Relaxed structures from a DFT study of interstitial O in a stack of amorphous SiO2 between W(110) electrodes with 1.8 more O per nm²

They can include metastable forms and reference structures, such as a clean host or a free molecule. Learned potentials proposed many of the starting structures, and made any amorphous part.

A periodic cell (O89Si42W80, net moment 1 μB), relaxed in r2SCAN:
211
Lattice="10.3903 0 0 -0.9665 10.9352 0 -0.2517 0.1854 28.5245" pbc="T T T"
W 4.734 1.232 0.047
W 9.814 2.646 0.037
W 7.136 3.399 0.008
W 1.875 4.691 0.045
W 1.355 10.196 0.009
W 9.162 10.771 0.038
W 6.965 6.116 0.058
W 1.532 7.507 0.068
W 9.418 8.032 0.082
W 4.081 9.554 0.065
W 3.527 0.315 2.206
W 0.896 0.954 2.219
W 8.617 1.657 2.172
W 5.97 2.371 2.22
W 3.319 3.031 2.219
W 0.647 3.679 2.203
W 8.396 4.379 2.199
W 5.714 5.078 2.204
W 3.074 5.772 2.209
W 0.422 6.41 2.225
W 8.153 7.092 2.187
W 5.479 7.819 2.216
W 2.832 8.517 2.22
W 0.178 9.165 2.242
W 7.894 9.844 2.188
W 5.245 10.566 2.256
W 7.176 3.362 4.444
W 9.595 5.417 4.426
W 4.27 6.793 4.443
W 6.702 8.83 4.441
W 7.413 0.639 4.467
W 4.759 1.32 4.475
W 2.11 1.993 4.455
W 9.833 2.673 4.467
W 4.505 4.055 4.466
W 1.862 4.727 4.455
W 6.935 6.091 4.452
W 1.63 7.462 4.46
W 9.359 8.155 4.451
W 4.024 9.537 4.472
W 1.377 10.204 4.468
W 9.111 10.887 4.454
W 3.566 0.276 6.737
W 0.894 0.963 6.725
W 8.633 1.667 6.723
W 3.322 3.023 6.716
W 0.653 3.701 6.658
W 8.381 4.382 6.698
W 5.728 5.076 6.68
W 3.046 5.757 6.73
W 0.412 6.421 6.694
W 8.154 7.14 6.659
W 5.468 7.818 6.662
W 2.826 8.489 6.69
W 0.2 9.133 6.708
W 7.93 9.889 6.678
W 5.247 10.555 6.737
W 5.967 2.344 6.76
W 4.238 6.866 8.747
W 2.012 1.994 8.839
W 9.633 5.377 8.785
W 6.946 6.142 8.844
W 6.724 8.808 8.802
W 9.79 2.701 8.929
W 7.184 3.406 8.852
W 1.859 4.724 8.889
W 9.365 8.147 8.904
W 1.462 10.106 8.88
W 9.141 10.781 8.886
W 4.752 1.327 9.044
W 4.475 4.012 9.043
W 4.101 9.478 8.976
W 7.402 0.623 9.066
W 1.618 7.46 9.197
O 3.003 0.682 10.053
O 0.433 1.477 10.34
O 6.229 4.646 10.318
O 8.23 2.469 10.457
O 3.206 4.769 10.62
O 4.527 2.662 10.716
Si 6.045 9.923 10.946
Si 7.585 7.79 10.961
O 1.418 7.289 11.104
O 9.239 7.611 11.281
O 4.397 9.645 11.362
Si 6.939 5.56 11.557
Si 3.469 3.507 11.653
Si 0.769 1.875 11.929
O 2.073 2.794 11.964
Si 8.386 3.015 12.028
O 6.921 8.927 11.999
O 8.167 4.619 12.057
Si 0.233 7.554 12.18
O 9.892 2.694 12.477
O 5.838 5.821 12.691
O 0.997 0.595 12.826
O 0.352 9.025 12.775
Si 3.961 9.975 12.926
O 7.301 2.344 12.979
O 2.467 10.546 13.049
O 4.1 3.925 13.062
O 5.986 0.178 13.296
O 0.24 6.506 13.432
Si 0.917 10.348 13.464
Si 4.919 5.104 13.818
O 4.22 8.694 13.844
Si 6.844 1.262 14.1
O 3.911 6.17 14.437
O 8.161 0.585 14.729
O 2.011 7.81 14.849
Si 3.608 7.67 14.931
O 5.837 4.532 14.976
Si 0.673 6.908 14.979
O 0.691 10.326 15.049
O 5.904 1.94 15.213
O -0.422 7.923 15.567
Si 6.042 3.339 16.043
O 0.92 5.728 16.025
Si -0.16 9.427 16.112
Si 8.555 0.134 16.243
O 8.75 9.991 16.22
O 4.143 8.013 16.391
O 7.582 3.47 16.479
O -0.152 3.599 16.863
O 6.292 10.412 16.92
O 9.063 1.374 17.095
O 4.918 3.386 17.18
Si 0.897 4.73 17.315
Si 8.844 2.944 17.357
O 2.418 4.224 17.507
O 0.635 9.443 17.498
O 5.048 0.323 17.993
Si 4.144 7.793 18.013
Si 3.69 3.541 18.247
O 4.783 6.36 18.277
Si 5.455 10.441 18.286
O 2.609 8.029 18.539
O 3.208 2.058 18.698
O 0.359 5.363 18.717
O 5.087 8.927 18.686
O 8.548 3.195 18.878
O 6.794 5.011 18.92
Si 1.446 9.119 18.854
Si 4.03 0.768 19.186
O 7.202 0.236 19.509
O 2.055 10.482 19.473
O 4.226 4.292 19.57
Si 5.308 5.543 19.669
Si 7.657 4.016 20.043
O 0.383 8.597 19.953
Si 0.119 5.032 20.3
O 4.945 1.081 20.49
Si 6.555 1.142 20.712
O 9.002 4.681 20.735
O 4.737 6.747 20.686
O 7.087 2.638 20.76
O 1.236 3.913 20.752
O 6.458 5.02 20.904
O 0.478 6.322 21.197
Si 0.263 7.888 21.396
Si 5.036 7.552 22.024
O 4.076 8.873 22.04
O 6.919 0.455 22.145
O 9.223 8.236 22.073
Si 1.901 3.684 22.201
O 6.594 7.95 22.219
O 2.842 2.366 22.329
O 1.452 8.341 22.388
O 2.334 10.769 22.599
O 2.813 4.927 22.672
O 9.273 1.493 22.84
Si 2.713 9.229 22.818
Si 7.922 8.408 23
Si 8.075 0.467 23.247
O 0.673 3.474 23.263
Si 2.8 1.136 23.378
O 4.607 6.72 23.354
O 7.734 9.939 23.469
Si 0.053 2.088 23.797
Si 3.76 5.46 23.843
O 1.246 0.992 23.876
O 4.824 4.355 24.382
O 8.159 7.575 24.393
O 2.946 8.946 24.407
O 7.512 0.998 24.705
O 3.737 1.294 24.711
O 7.304 3.616 24.954
O 2.838 5.868 25.112
O 9.688 2.396 25.22
Si 6.017 4.454 25.444
Si 8.092 2.303 25.456
O 6.491 5.995 25.705
Si 7.863 6.867 25.785
Si 2.518 8.879 25.927
Si 3.359 1.046 26.29
O 1.503 7.637 26.321
O 1.791 10.309 26.337
O 1.903 1.867 26.445
O 9.08 5.956 26.359
Si 2.101 6.008 26.538
O 5.528 3.86 26.883
O 3.835 8.56 26.868
O 7.909 2.303 27.119
O 7.562 7.899 27.08
O 7.299 10.59 27.36
W 9.396 5.525 28.237
W 1.794 2.184 28.304
W 7.089 0.828 28.501
W 4.254 4.345 28.504
W 4.079 6.992 28.521
W 6.456 9.091 28.495

A periodic cell (O89Si42W80), relaxed in r2SCAN:
211
Lattice="10.3903 0 0 -0.9665 10.9352 0 -0.2517 0.1854 28.5245" pbc="T T T"
W 4.728 1.252 0.037
W 7.128 3.428 0.017
W 1.359 10.21 0.006
W 9.157 10.789 0.039
W 9.814 2.659 0.057
W 1.865 4.696 0.076
W 6.981 6.135 0.089
W 1.533 7.528 0.067
W 9.415 8.049 0.085
W 4.069 9.569 0.083
W 3.522 0.336 2.207
W 0.893 0.972 2.219
W 8.611 1.676 2.18
W 5.962 2.391 2.222
W 3.316 3.046 2.22
W 0.641 3.695 2.215
W 8.392 4.397 2.213
W 5.705 5.098 2.209
W 3.07 5.788 2.213
W 0.416 6.431 2.23
W 8.151 7.115 2.198
W 5.477 7.84 2.225
W 2.827 8.533 2.224
W 0.175 9.185 2.24
W 7.891 9.865 2.19
W 5.239 10.586 2.257
W 7.171 3.383 4.45
W 9.591 5.438 4.431
W 4.265 6.813 4.444
W 6.698 8.851 4.442
W 7.409 0.662 4.471
W 4.755 1.341 4.476
W 2.106 2.015 4.457
W 9.83 2.693 4.475
W 4.501 4.075 4.469
W 1.858 4.747 4.459
W 6.931 6.11 4.458
W 1.625 7.482 4.459
W 9.355 8.177 4.453
W 4.019 9.559 4.472
W 1.373 10.226 4.467
W 9.108 10.909 4.454
W 3.562 0.303 6.734
W 0.891 0.986 6.726
W 8.63 1.691 6.725
W 3.319 3.046 6.724
W 0.651 3.723 6.666
W 8.381 4.4 6.703
W 5.725 5.095 6.681
W 3.044 5.777 6.729
W 0.41 6.443 6.695
W 8.15 7.161 6.657
W 5.464 7.838 6.656
W 2.823 8.513 6.686
W 0.195 9.159 6.699
W 7.927 9.911 6.678
W 5.245 10.577 6.735
W 5.962 2.368 6.766
W 4.244 6.883 8.743
W 2.006 2.017 8.842
W 9.633 5.398 8.788
W 6.938 6.147 8.838
W 6.708 8.812 8.803
W 9.797 2.716 8.944
W 7.183 3.428 8.864
W 1.862 4.749 8.899
W 9.359 8.172 8.893
W 1.461 10.141 8.87
W 9.141 10.809 8.876
W 4.755 1.347 9.046
W 4.099 9.508 8.954
W 7.4 0.643 9.058
W 4.478 4.047 9.059
W 1.625 7.495 9.14
O 3.005 0.706 10.057
O 6.238 4.678 10.349
O 0.439 1.494 10.385
O 8.239 2.5 10.476
O 4.534 2.68 10.732
O 3.2 4.786 10.653
Si 6.053 9.93 10.929
Si 7.556 7.816 10.953
O 1.46 7.386 11.071
O 9.24 7.69 11.202
O 4.4 9.705 11.385
Si 6.953 5.591 11.582
Si 3.475 3.518 11.664
Si 0.78 1.895 11.961
O 2.09 2.804 12.02
Si 8.399 3.019 12.042
O 6.92 8.951 12.019
O 8.131 4.61 12.138
Si 0.232 7.624 12.08
O 9.905 2.723 12.513
O 5.835 5.853 12.718
O 0.312 9.052 12.787
O 1.01 0.642 12.916
Si 3.96 9.964 12.941
O 7.351 2.271 12.995
O 4.117 3.926 13.086
O 2.462 10.519 13.128
O 0.219 6.522 13.287
O 5.96 0.14 13.437
Si 0.899 10.35 13.498
Si 4.953 5.091 13.828
O 4.217 8.631 13.798
Si 6.932 1.193 14.117
O 3.979 6.128 14.56
O 8.252 0.471 14.713
Si 0.671 6.841 14.818
O 2.013 7.744 14.829
Si 3.614 7.648 14.909
O 5.904 4.49 14.963
O 0.653 10.244 15.091
O 6.112 1.904 15.315
O -0.414 7.789 15.546
O 0.944 5.495 15.652
Si 6.201 3.345 16.037
Si -0.168 9.289 16.12
Si 7.666 11.04 16.244
O 8.753 9.883 16.331
O 4.125 8.088 16.372
O 7.735 3.589 16.492
O 9.189 1.401 17.002
O 6.338 10.537 16.99
O -0.034 3.616 17.108
Si 1.1 4.732 17.063
O 2.607 4.165 17.183
O 5.136 3.365 17.252
Si 8.928 2.937 17.369
O 0.627 9.223 17.512
O 4.994 0.213 18.02
Si 4.199 7.877 17.972
Si 3.752 3.477 18.101
O 4.842 6.419 18.227
Si 5.471 10.474 18.323
O 0.93 5.748 18.382
O 3.211 2.03 18.571
O 2.727 8.076 18.623
O 5.219 8.919 18.674
O 8.441 3.037 18.89
Si 1.432 9.025 18.885
O -0.341 5.433 19.039
Si 3.935 0.71 19.15
O 1.897 10.481 19.431
O 4.101 4.31 19.455
O 7.121 0.309 19.583
O 6.667 4.972 19.576
Si 5.151 5.545 19.555
O 0.454 8.409 20.012
Si 7.665 3.795 20.074
O 4.795 1.039 20.488
Si -0.106 5.004 20.627
Si 6.381 1.125 20.792
O 1.138 3.973 20.816
O 4.882 6.484 20.831
O 6.818 2.678 20.862
O 8.823 4.429 21.014
O 0.174 6.278 21.548
Si 0.207 7.886 21.52
O 4.052 8.755 21.976
Si 5.044 7.463 22.1
O 9.189 8.44 22.094
O 6.765 0.472 22.215
Si 1.861 3.625 22.237
O 2.765 2.281 22.267
O 6.605 7.846 22.271
O 1.453 8.275 22.456
O 2.339 10.703 22.57
O 2.811 4.841 22.688
O 9.184 1.436 22.842
Si 2.732 9.17 22.839
Si 7.895 8.431 23.062
Si 7.95 0.473 23.308
O 0.623 3.389 23.27
Si 2.759 1.062 23.352
O 4.536 6.681 23.407
O 7.54 9.925 23.528
O 1.192 0.891 23.808
Si 0.001 1.992 23.798
Si 3.734 5.379 23.891
O 4.86 4.31 24.351
O 8.241 7.6 24.41
O 3.028 8.94 24.41
O 7.413 1.029 24.745
O 3.685 1.285 24.666
O 7.347 3.634 24.939
O 2.791 5.745 25.131
O 9.666 2.293 25.223
Si 6.05 4.468 25.427
Si 8.072 2.306 25.491
O 6.509 6.021 25.572
Si 7.878 6.87 25.794
Si 2.569 8.892 25.941
Si 3.35 1.056 26.28
O 1.577 7.63 26.305
O 1.805 10.313 26.294
O 1.895 1.871 26.426
O 9.083 5.949 26.357
Si 2.203 6.019 26.619
O 5.552 3.903 26.861
O 3.901 8.605 26.856
O 7.904 2.33 27.134
O 7.543 7.899 27.065
O 7.288 10.612 27.36
W 1.783 2.197 28.301
W 9.394 5.539 28.251
W 7.083 0.846 28.515
W 4.254 4.366 28.492
W 4.081 7.013 28.518
W 6.456 9.106 28.501

A periodic cell (O88Si42W80), relaxed in r2SCAN:
210
Lattice="10.3903 0 0 -0.9665 10.9352 0 -0.2517 0.1854 28.5245" pbc="T T T"
W 7.342 0.64 -0.002
W 7.136 3.405 0.026
W 4.333 6.804 0.003
W 1.361 10.186 0.017
W 4.737 1.228 0.053
W 9.822 2.637 0.069
W 1.869 4.672 0.088
W 6.985 6.113 0.099
W 1.537 7.502 0.081
W 9.418 8.025 0.099
W 4.073 9.541 0.085
W 9.162 10.762 0.05
W 3.524 0.309 2.217
W 0.894 0.947 2.23
W 8.613 1.651 2.191
W 5.964 2.368 2.233
W 3.318 3.021 2.23
W 0.643 3.672 2.228
W 8.394 4.373 2.223
W 5.705 5.074 2.219
W 3.072 5.764 2.225
W 0.418 6.406 2.242
W 8.151 7.091 2.209
W 5.477 7.816 2.234
W 2.829 8.509 2.234
W 7.892 9.841 2.202
W 0.176 9.159 2.252
W 5.241 10.562 2.265
W 9.589 5.415 4.442
W 7.406 0.637 4.479
W 4.753 1.315 4.485
W 2.104 1.99 4.465
W 9.827 2.669 4.484
W 7.168 3.36 4.459
W 4.499 4.052 4.48
W 1.856 4.724 4.469
W 6.928 6.087 4.468
W 4.263 6.789 4.457
W 1.623 7.458 4.473
W 9.354 8.153 4.465
W 6.695 8.827 4.452
W 4.017 9.534 4.483
W 1.372 10.201 4.479
W 9.106 10.884 4.465
W 3.556 0.276 6.744
W 0.884 0.961 6.734
W 8.623 1.667 6.732
W 3.311 3.021 6.727
W 0.642 3.701 6.672
W 8.372 4.38 6.711
W 5.717 5.071 6.691
W 3.036 5.756 6.742
W 0.406 6.419 6.707
W 8.145 7.137 6.671
W 5.458 7.814 6.67
W 2.817 8.487 6.703
W 0.193 9.132 6.718
W 7.922 9.89 6.687
W 5.24 10.554 6.746
W 5.956 2.341 6.771
W 1.998 1.994 8.842
W 9.624 5.383 8.803
W 4.233 6.864 8.757
W 6.708 8.803 8.812
W 9.778 2.701 8.94
W 7.172 3.402 8.861
W 1.842 4.728 8.901
W 6.938 6.139 8.852
W 9.357 8.146 8.899
W 1.452 10.111 8.887
W 9.128 10.784 8.891
W 4.092 9.486 8.966
W 7.39 0.619 9.073
W 4.742 1.323 9.051
W 4.455 4.016 9.051
W 1.613 7.471 9.218
O 2.991 0.688 10.059
O 6.199 4.626 10.325
O 0.414 1.481 10.361
O 8.217 2.485 10.487
O 3.156 4.751 10.641
O 4.522 2.659 10.739
Si 7.567 7.792 10.95
Si 6.054 9.897 10.947
O 1.413 7.379 11.155
O 9.208 7.539 11.297
O 4.407 9.671 11.405
Si 6.903 5.568 11.532
Si 3.442 3.488 11.652
Si 0.736 1.888 11.937
O 2.096 2.714 12.025
Si 8.383 3.034 12.042
O 6.919 8.906 12.025
O 8.079 4.618 12.134
Si 0.189 7.561 12.192
O 9.911 2.794 12.471
O 5.772 5.878 12.637
O 0.846 0.605 12.868
O 0.138 9.007 12.872
Si 3.843 10.071 12.887
O 2.29 10.455 12.886
O 7.389 2.285 13.04
O 4.037 3.971 13.067
O 5.598 0.461 13.311
Si 0.787 10.345 13.438
O 0.268 6.516 13.463
Si 4.843 5.186 13.752
O 4.178 8.882 13.918
Si 6.757 1.235 14.08
O 3.877 6.292 14.378
O 7.877 0.192 14.611
O 5.731 4.613 14.942
Si 3.596 7.776 14.922
O 1.995 7.88 14.943
Si 0.664 6.957 14.99
O 0.704 10.356 15.05
O 6.096 2.016 15.332
O -0.441 7.955 15.607
Si 6.072 3.482 16.012
O 0.902 5.764 16.038
Si -0.149 9.468 16.11
Si 7.512 11.024 16.109
O 8.783 10.09 16.241
O 4.197 8.056 16.39
O 7.583 3.859 16.459
O 8.898 1.56 16.557
O -0.152 3.635 16.95
O 6.404 10.423 17.091
Si 8.775 3.022 17.159
O 4.98 3.465 17.203
Si 0.919 4.775 17.311
O 2.431 4.224 17.448
O 0.638 9.469 17.512
Si 4.163 7.871 17.994
O 5.101 0.336 18.053
Si 3.683 3.523 18.185
O 4.823 6.429 18.293
Si 5.503 10.469 18.395
O 2.634 8.047 18.534
O 3.218 2.044 18.635
O 8.337 2.936 18.698
O 0.436 5.401 18.737
O 5.102 8.946 18.758
Si 1.448 9.125 18.858
Si 4.033 0.776 19.198
O 4.151 4.302 19.534
O 2.066 10.485 19.481
O 6.714 4.959 19.552
Si 5.198 5.539 19.595
O 7.189 0.264 19.657
Si 7.771 3.785 19.941
O 0.415 8.557 19.959
Si 0.184 5.003 20.298
O 4.902 1.153 20.519
O 9.078 4.458 20.6
O 1.319 3.923 20.744
Si 6.493 1.166 20.829
O 7.035 2.694 20.878
O 4.961 6.461 20.887
O 0.333 6.29 21.237
Si 0.248 7.88 21.418
O 4.079 8.745 21.996
Si 5.077 7.462 22.143
O 9.223 8.298 22.076
Si 1.94 3.628 22.214
O 6.822 0.506 22.264
O 2.855 2.295 22.309
O 6.63 7.856 22.316
O 1.476 8.266 22.38
O 2.362 10.699 22.578
O 2.854 4.867 22.681
O 9.242 1.462 22.843
Si 2.737 9.158 22.826
Si 7.953 8.405 23.067
O 0.671 3.413 23.214
Si 8.038 0.47 23.319
Si 2.81 1.064 23.374
O 4.565 6.691 23.455
O 7.671 9.93 23.477
O 1.24 0.927 23.823
Si 0.054 2.035 23.789
Si 3.755 5.383 23.908
O 4.87 4.3 24.363
O 8.27 7.603 24.44
O 2.98 8.904 24.403
O 3.733 1.249 24.696
O 7.524 0.985 24.778
O 7.347 3.596 24.939
O 2.799 5.731 25.143
O 9.717 2.361 25.211
Si 6.063 4.444 25.435
Si 8.125 2.303 25.5
O 6.535 5.994 25.57
Si 7.895 6.851 25.808
Si 2.558 8.866 25.943
Si 3.369 1.028 26.302
O 1.568 7.606 26.319
O 1.805 10.29 26.309
O 1.919 1.852 26.438
O 9.098 5.928 26.372
Si 2.2 5.996 26.629
O 5.564 3.887 26.871
O 3.897 8.584 26.851
O 7.938 2.317 27.141
O 7.545 7.872 27.082
O 7.293 10.587 27.373
W 1.789 2.174 28.314
W 9.4 5.516 28.266
W 4.261 4.342 28.502
W 6.457 9.082 28.514

A periodic cell (O89Si42W80), relaxed in HSE06:
211
Lattice="10.3903 0 0 -0.9665 10.9352 0 -0.2517 0.1854 28.5245" pbc="T T T"
W 7.336 0.646 0.004
W 7.138 3.421 0.036
W 4.521 4.169 0.003
W 4.339 6.821 0.026
W 1.361 10.195 0.025
W 4.727 1.235 0.067
W 9.807 2.645 0.074
W 1.877 4.691 0.095
W 6.995 6.125 0.107
W 1.532 7.514 0.087
W 9.419 8.031 0.109
W 4.063 9.552 0.098
W 9.155 10.781 0.059
W 3.52 0.325 2.217
W 0.892 0.958 2.23
W 8.618 1.667 2.186
W 5.964 2.377 2.234
W 3.321 3.038 2.235
W 0.643 3.686 2.216
W 8.394 4.381 2.227
W 5.712 5.087 2.223
W 3.075 5.781 2.225
W 0.423 6.419 2.248
W 8.156 7.098 2.206
W 5.479 7.828 2.232
W 2.829 8.526 2.235
W 7.89 9.85 2.199
W 0.177 9.171 2.251
W 5.241 10.574 2.262
W 9.597 5.427 4.433
W 4.267 6.804 4.444
W 6.703 8.841 4.443
W 7.411 0.65 4.472
W 4.76 1.33 4.476
W 2.11 2.007 4.456
W 9.834 2.681 4.481
W 7.177 3.373 4.451
W 4.503 4.067 4.472
W 1.862 4.735 4.463
W 6.934 6.099 4.465
W 1.63 7.47 4.463
W 9.359 8.168 4.46
W 4.021 9.549 4.474
W 1.376 10.217 4.469
W 9.113 10.899 4.454
W 3.568 0.292 6.725
W 0.897 0.976 6.723
W 8.636 1.68 6.717
W 3.322 3.035 6.715
W 0.656 3.714 6.66
W 8.382 4.389 6.701
W 5.727 5.089 6.675
W 3.045 5.771 6.73
W 0.408 6.431 6.689
W 8.151 7.152 6.653
W 5.464 7.828 6.654
W 2.825 8.503 6.678
W 0.2 9.148 6.696
W 7.932 9.906 6.676
W 5.25 10.568 6.728
W 5.969 2.36 6.76
W 4.244 6.88 8.731
W 2.011 2.003 8.825
W 7.188 3.418 8.842
W 9.636 5.389 8.775
W 6.945 6.147 8.827
W 6.705 8.811 8.788
W 1.467 10.141 8.848
W 9.802 2.704 8.925
W 1.868 4.746 8.879
W 9.36 8.163 8.874
W 4.105 9.505 8.938
W 9.143 10.803 8.867
W 4.748 1.344 9.031
W 4.479 4.034 9.04
W 7.411 0.642 9.055
W 1.623 7.494 9.145
O 3.012 0.703 10.032
O 6.234 4.663 10.304
O 0.454 1.494 10.357
O 8.242 2.469 10.442
O 3.208 4.786 10.619
O 4.534 2.681 10.702
Si 7.556 7.83 10.925
Si 6.047 9.928 10.912
O 1.446 7.41 11.06
O 9.231 7.703 11.194
O 4.399 9.702 11.376
Si 6.966 5.575 11.526
Si 3.48 3.524 11.633
Si 0.795 1.9 11.931
O 2.106 2.803 12.003
Si 8.415 3.01 12.002
O 6.914 8.946 11.995
O 8.143 4.598 12.077
Si 0.22 7.646 12.071
O 9.922 2.734 12.47
O 5.872 5.845 12.678
O 0.299 9.072 12.778
O 1.01 0.655 12.897
Si 3.956 9.993 12.923
O 7.388 2.276 12.982
O 4.124 3.951 13.045
O 2.452 10.525 13.099
O 0.211 6.549 13.281
O 5.932 0.202 13.386
Si 0.896 10.365 13.485
Si 4.963 5.113 13.784
O 4.232 8.694 13.822
Si 6.93 1.209 14.094
O 3.998 6.171 14.489
O 8.217 0.442 14.697
Si 0.678 6.868 14.806
O 2.024 7.76 14.798
O 5.888 4.516 14.939
Si 3.623 7.673 14.89
O 0.661 10.265 15.08
O 6.126 1.934 15.289
O -0.396 7.818 15.546
O 0.954 5.526 15.642
Si 6.192 3.374 16.01
Si -0.161 9.319 16.116
Si 8.623 0.117 16.228
O 8.762 9.915 16.318
O 4.116 8.071 16.368
O 7.716 3.633 16.478
O 9.164 1.439 16.948
Si 1.096 4.741 17.04
O 6.354 10.545 17.007
O -0.052 3.642 17.065
O 5.122 3.382 17.217
O 2.595 4.16 17.161
Si 8.912 2.969 17.337
O 0.618 9.26 17.516
O 5.01 0.237 18.023
Si 4.186 7.891 17.969
Si 3.75 3.491 18.077
O 4.835 6.444 18.245
Si 5.477 10.484 18.331
O 0.927 5.735 18.371
O 3.223 2.044 18.559
O 2.714 8.104 18.613
O 5.207 8.933 18.666
O 8.439 3.06 18.862
Si 1.425 9.056 18.886
O -0.302 5.422 19.035
Si 3.946 0.731 19.146
O 4.1 4.323 19.428
O 1.906 10.508 19.424
O 7.123 0.304 19.598
O 6.661 4.98 19.574
Si 5.148 5.555 19.558
O 0.452 8.449 20.022
Si 7.671 3.809 20.057
O 4.802 1.059 20.485
Si -0.096 5.011 20.629
Si 6.387 1.137 20.793
O 6.835 2.685 20.844
O 4.88 6.472 20.848
O 1.137 3.979 20.858
O 8.828 4.439 20.994
O 0.168 6.299 21.531
Si 0.192 7.906 21.521
O 4.032 8.726 22.019
Si 5.034 7.443 22.124
O 9.167 8.435 22.101
O 6.765 0.497 22.221
O 2.749 2.266 22.3
Si 1.851 3.612 22.275
O 6.592 7.831 22.295
O 1.424 8.292 22.474
O 2.346 10.695 22.612
O 2.804 4.815 22.74
O 9.188 1.419 22.864
Si 2.715 9.156 22.876
Si 7.88 8.426 23.076
Si 7.942 0.472 23.318
O 0.613 3.371 23.302
Si 2.754 1.051 23.386
O 4.539 6.652 23.425
O 7.514 9.919 23.53
O 1.189 0.877 23.839
Si -0.004 1.973 23.824
Si 3.735 5.364 23.928
O 4.86 4.302 24.395
O 8.23 7.614 24.435
O 2.992 8.914 24.445
O 3.678 1.277 24.699
O 7.409 1.023 24.756
O 7.344 3.622 24.97
O 9.657 2.273 25.244
O 2.803 5.756 25.166
Si 8.065 2.292 25.513
Si 6.055 4.463 25.462
O 6.523 6.012 25.59
Si 7.879 6.871 25.814
Si 2.552 8.872 25.983
Si 3.363 1.04 26.312
O 1.551 7.616 26.337
O 1.804 10.303 26.326
O 9.097 5.957 26.364
O 1.9 1.856 26.454
Si 2.137 5.994 26.621
O 5.559 3.91 26.895
O 3.888 8.568 26.885
O 7.542 7.883 27.1
O 7.901 2.313 27.158
O 7.288 10.598 27.389
W 9.398 5.538 28.235
W 1.791 2.184 28.301
W 6.463 9.099 28.517
